Relaxed structures from a DFT study of one Au atom on free-standing pristine monolayer 1H-MoS2, at 4% biaxial tension

They can include metastable forms and reference structures, such as a clean host or a free molecule. Learned potentials proposed many of the starting structures, and made any amorphous part.

A slab (AuMo27S54, net moment 1 μB), relaxed in r2SCAN+rVV10:
82
Lattice="14.8468 8.5718 0 -14.8468 8.5718 0 0 0 17" pbc="T T F"
S -1.651 0.953 5.852
S -6.603 3.812 5.856
S -3.305 3.815 5.851
S 0.003 3.815 5.85
S 3.302 3.812 5.854
S 6.6 3.811 5.855
S -11.549 6.668 5.856
S -8.25 6.668 5.856
S -4.952 6.67 5.855
S -1.651 6.666 5.856
S 1.65 6.67 5.854
S 4.95 6.669 5.855
S 8.249 6.668 5.856
S -13.192 9.526 5.85
S -9.896 9.525 5.854
S -6.599 9.525 5.856
S -3.3 9.523 5.857
S -0.001 9.523 5.857
S 3.298 9.525 5.856
S 6.595 9.525 5.855
S 9.89 9.526 5.851
S -4.95 12.38 5.856
S -1.65 12.378 5.857
S 1.65 12.379 5.856
S 4.946 12.383 5.856
S -3.302 15.233 5.852
S 0.001 15.232 5.852
Mo -3.311 1.911 7.365
Mo 0.009 1.911 7.364
Mo 3.303 1.906 7.371
Mo -8.252 4.764 7.374
Mo -4.953 4.766 7.373
Mo -1.651 4.76 7.372
Mo 1.652 4.766 7.371
Mo 4.95 4.764 7.373
Mo 8.249 4.763 7.374
Mo -13.2 7.621 7.372
Mo -9.899 7.621 7.374
Mo -6.601 7.621 7.374
Mo -3.301 7.619 7.375
Mo 0 7.619 7.374
Mo 3.299 7.62 7.374
Mo 6.598 7.621 7.374
Mo 9.899 7.621 7.373
Mo -8.248 10.478 7.374
Mo -4.95 10.476 7.375
Mo -1.65 10.475 7.375
Mo 1.649 10.476 7.375
Mo 4.947 10.478 7.374
Mo 8.243 10.478 7.373
Mo -3.301 13.33 7.374
Mo 0.001 13.33 7.374
Mo 3.297 13.334 7.375
Mo -1.65 16.181 7.366
S -1.65 0.953 8.857
S 1.651 0.955 8.891
S -6.602 3.812 8.891
S -3.303 3.811 8.892
S 0.002 3.811 8.891
S 3.301 3.811 8.89
S 6.599 3.811 8.892
S -11.551 6.669 8.891
S -8.251 6.668 8.893
S -4.951 6.669 8.893
S -1.65 6.664 8.891
S 1.65 6.668 8.892
S 4.949 6.668 8.892
S 8.25 6.669 8.891
S -9.897 9.525 8.892
S -6.6 9.525 8.893
S -3.3 9.523 8.894
S -0.001 9.523 8.894
S 3.299 9.524 8.893
S 6.596 9.525 8.893
S 9.894 9.527 8.892
S -4.95 12.381 8.894
S -1.65 12.379 8.893
S 1.649 12.38 8.894
S 4.947 12.383 8.893
S -3.299 15.237 8.893
S -0.001 15.237 8.893
Au 13.202 9.489 11.15

A slab (AuMo27S54, net moment 1 μB), relaxed in r2SCAN+rVV10:
82
Lattice="14.8468 8.5718 0 -14.8468 8.5718 0 0 0 17" pbc="T T F"
S -1.637 0.944 5.874
S -6.589 3.803 5.873
S -3.291 3.805 5.87
S 0.017 3.805 5.87
S 3.315 3.803 5.873
S -11.535 6.659 5.874
S -8.236 6.659 5.873
S -4.938 6.661 5.872
S -1.637 6.657 5.874
S 1.664 6.66 5.873
S 4.963 6.659 5.873
S 8.263 6.659 5.874
S -13.177 9.516 5.869
S -9.882 9.516 5.872
S -6.585 9.516 5.873
S -3.286 9.514 5.873
S 0.013 9.514 5.873
S 3.312 9.515 5.873
S 6.609 9.516 5.872
S 9.905 9.518 5.87
S -8.233 12.374 5.873
S -4.936 12.371 5.873
S -1.637 12.37 5.873
S 1.664 12.37 5.872
S 4.961 12.374 5.873
S -3.288 15.225 5.871
S 0.016 15.224 5.87
Mo -3.298 1.903 7.383
Mo 0.025 1.9 7.385
Mo -8.237 4.755 7.392
Mo -4.939 4.758 7.391
Mo -1.637 4.751 7.391
Mo 1.665 4.756 7.391
Mo 4.964 4.755 7.391
Mo -13.185 7.612 7.392
Mo -9.885 7.612 7.392
Mo -6.586 7.612 7.392
Mo -3.287 7.61 7.392
Mo 0.014 7.61 7.392
Mo 3.313 7.611 7.392
Mo 6.612 7.612 7.392
Mo 9.913 7.613 7.392
Mo -11.529 10.469 7.389
Mo -8.234 10.469 7.391
Mo -4.936 10.467 7.392
Mo -1.636 10.466 7.391
Mo 1.663 10.467 7.391
Mo 4.961 10.469 7.392
Mo 8.256 10.469 7.391
Mo -6.584 13.325 7.392
Mo -3.287 13.322 7.391
Mo 0.015 13.321 7.39
Mo 3.312 13.325 7.392
Mo -1.634 16.171 7.386
S -1.624 0.938 8.883
S -6.588 3.803 8.909
S -3.29 3.805 8.91
S 0.016 3.801 8.911
S 3.315 3.802 8.909
S -11.536 6.659 8.91
S -8.236 6.659 8.91
S -4.937 6.661 8.91
S -1.636 6.656 8.909
S 1.664 6.659 8.91
S 4.963 6.659 8.91
S 8.263 6.659 8.909
S -13.181 9.518 8.911
S -9.883 9.516 8.91
S -6.585 9.516 8.91
S -3.286 9.514 8.91
S 0.013 9.514 8.91
S 3.312 9.515 8.91
S 6.609 9.516 8.91
S 9.906 9.518 8.91
S -8.234 12.374 8.91
S -4.936 12.372 8.91
S -1.636 12.37 8.91
S 1.664 12.371 8.91
S 4.961 12.373 8.91
S -3.285 15.228 8.911
S 0.013 15.226 8.911
Au -1.187 0.713 11.131

A slab (AuMo27S54, net moment 1 μB), relaxed in r2SCAN+rVV10:
82
Lattice="14.8468 8.5718 0 -14.8468 8.5718 0 0 0 17" pbc="T T F"
S 1.653 0.953 6.024
S -6.602 3.812 6.014
S -3.303 3.813 6.014
S -0.001 3.811 6.018
S 3.301 3.813 6.015
S 6.6 3.812 6.015
S -11.549 6.668 6.019
S -8.251 6.669 6.016
S -4.951 6.67 6.013
S -1.651 6.665 6.016
S 1.649 6.665 6.016
S 4.95 6.669 6.014
S 8.249 6.669 6.017
S 11.547 6.668 6.021
S -9.894 9.526 6.014
S -6.598 9.526 6.015
S -3.301 9.524 6.014
S -0.001 9.522 6.013
S 3.299 9.523 6.013
S 6.596 9.525 6.014
S 9.892 9.525 6.014
S 13.192 9.525 6.025
S -4.948 12.383 6.017
S -1.653 12.38 6.014
S 1.651 12.379 6.012
S 4.947 12.382 6.015
S -0.001 15.237 6.019
Mo -0.001 1.907 7.536
Mo 3.311 1.91 7.528
Mo -8.25 4.763 7.533
Mo -4.953 4.766 7.532
Mo -1.652 4.762 7.536
Mo 1.649 4.762 7.536
Mo 4.951 4.766 7.533
Mo 8.249 4.763 7.534
Mo -9.898 7.621 7.536
Mo -6.599 7.621 7.533
Mo -3.301 7.62 7.532
Mo -0.001 7.619 7.533
Mo 3.299 7.619 7.533
Mo 6.598 7.622 7.534
Mo 9.896 7.621 7.537
Mo -8.245 10.478 7.533
Mo -4.948 10.477 7.534
Mo -1.651 10.475 7.532
Mo 1.649 10.474 7.53
Mo 4.947 10.476 7.532
Mo 8.243 10.478 7.532
Mo 11.534 10.482 7.527
Mo -3.3 13.334 7.536
Mo -0.001 13.326 7.528
Mo 3.298 13.333 7.534
Mo -1.649 16.188 7.542
Mo 1.647 16.188 7.541
S -0.001 9.524 9.05
S 1.635 0.943 9.069
S -6.601 3.812 9.05
S -3.306 3.813 9.052
S -0.001 3.811 9.058
S 3.303 3.813 9.052
S 6.599 3.812 9.052
S -11.546 6.664 9.056
S -8.248 6.668 9.052
S -4.951 6.67 9.051
S -1.651 6.668 9.052
S 1.649 6.668 9.052
S 4.949 6.67 9.052
S 8.246 6.668 9.053
S 11.544 6.665 9.058
S -9.893 9.526 9.053
S -6.597 9.525 9.052
S -3.299 9.524 9.051
S 3.298 9.524 9.05
S 6.595 9.526 9.052
S 9.891 9.526 9.053
S 13.209 9.515 9.069
S -4.95 12.381 9.053
S -1.65 12.378 9.051
S 1.649 12.377 9.05
S 4.948 12.381 9.051
S 0 15.235 9.058
Au 0.006 0.448 10.987

A slab (AuMo27S54, net moment 1 μB), relaxed in r2SCAN+rVV10:
82
Lattice="14.8468 8.5718 0 -14.8468 8.5718 0 0 0 17" pbc="T T F"
S -6.603 3.81 6.066
S -3.305 3.812 6.069
S -0.002 3.812 6.078
S 3.302 3.812 6.069
S 6.6 3.811 6.065
S -8.252 6.668 6.066
S -4.953 6.668 6.065
S -1.654 6.666 6.067
S 1.652 6.666 6.067
S 4.95 6.668 6.065
S 8.25 6.668 6.066
S -13.196 9.522 6.078
S -9.899 9.527 6.067
S -6.6 9.525 6.065
S -3.301 9.524 6.065
S -0.001 9.521 6.066
S 3.299 9.523 6.065
S 6.597 9.525 6.065
S 9.896 9.527 6.067
S 13.194 9.522 6.078
S -4.949 12.381 6.064
S -1.651 12.378 6.065
S 1.649 12.378 6.066
S 4.947 12.381 6.065
S -3.298 15.236 6.067
S -0.001 15.233 6.068
S 3.296 15.236 6.067
Mo -0.001 1.904 7.583
Mo 3.306 1.908 7.588
Mo -4.956 4.765 7.584
Mo -1.659 4.768 7.588
Mo 1.656 4.768 7.588
Mo 4.953 4.765 7.584
Mo 8.249 4.762 7.584
Mo -9.9 7.62 7.585
Mo -6.602 7.621 7.584
Mo -3.303 7.621 7.585
Mo -0.001 7.618 7.585
Mo 3.3 7.621 7.584
Mo 6.599 7.621 7.584
Mo 9.898 7.62 7.585
Mo -8.247 10.477 7.585
Mo -4.95 10.477 7.583
Mo -1.651 10.474 7.584
Mo 1.649 10.474 7.584
Mo 4.948 10.476 7.583
Mo 8.244 10.477 7.585
Mo 11.538 10.48 7.588
Mo -3.301 13.331 7.584
Mo -0.001 13.327 7.584
Mo 3.299 13.33 7.585
Mo 6.595 13.334 7.584
Mo -1.652 16.182 7.588
Mo 1.65 16.181 7.588
S -3.309 3.814 9.106
S -0.001 3.827 9.121
S 3.307 3.814 9.106
S 6.602 3.811 9.103
S -8.251 6.667 9.102
S -4.954 6.67 9.103
S -1.654 6.673 9.106
S 1.651 6.673 9.106
S 4.951 6.669 9.103
S 8.248 6.667 9.102
S -13.184 9.515 9.121
S -9.893 9.523 9.106
S -6.599 9.525 9.102
S -3.302 9.525 9.102
S -0.001 9.523 9.102
S 3.299 9.525 9.102
S 6.596 9.524 9.102
S 9.89 9.523 9.106
S 13.182 9.516 9.121
S -4.95 12.38 9.102
S -1.652 12.377 9.103
S 1.649 12.377 9.103
S 4.948 12.379 9.102
S 8.243 12.383 9.103
S -3.304 15.233 9.105
S -0.001 15.228 9.106
S 3.302 15.233 9.105
Au 0.014 1.934 10.935
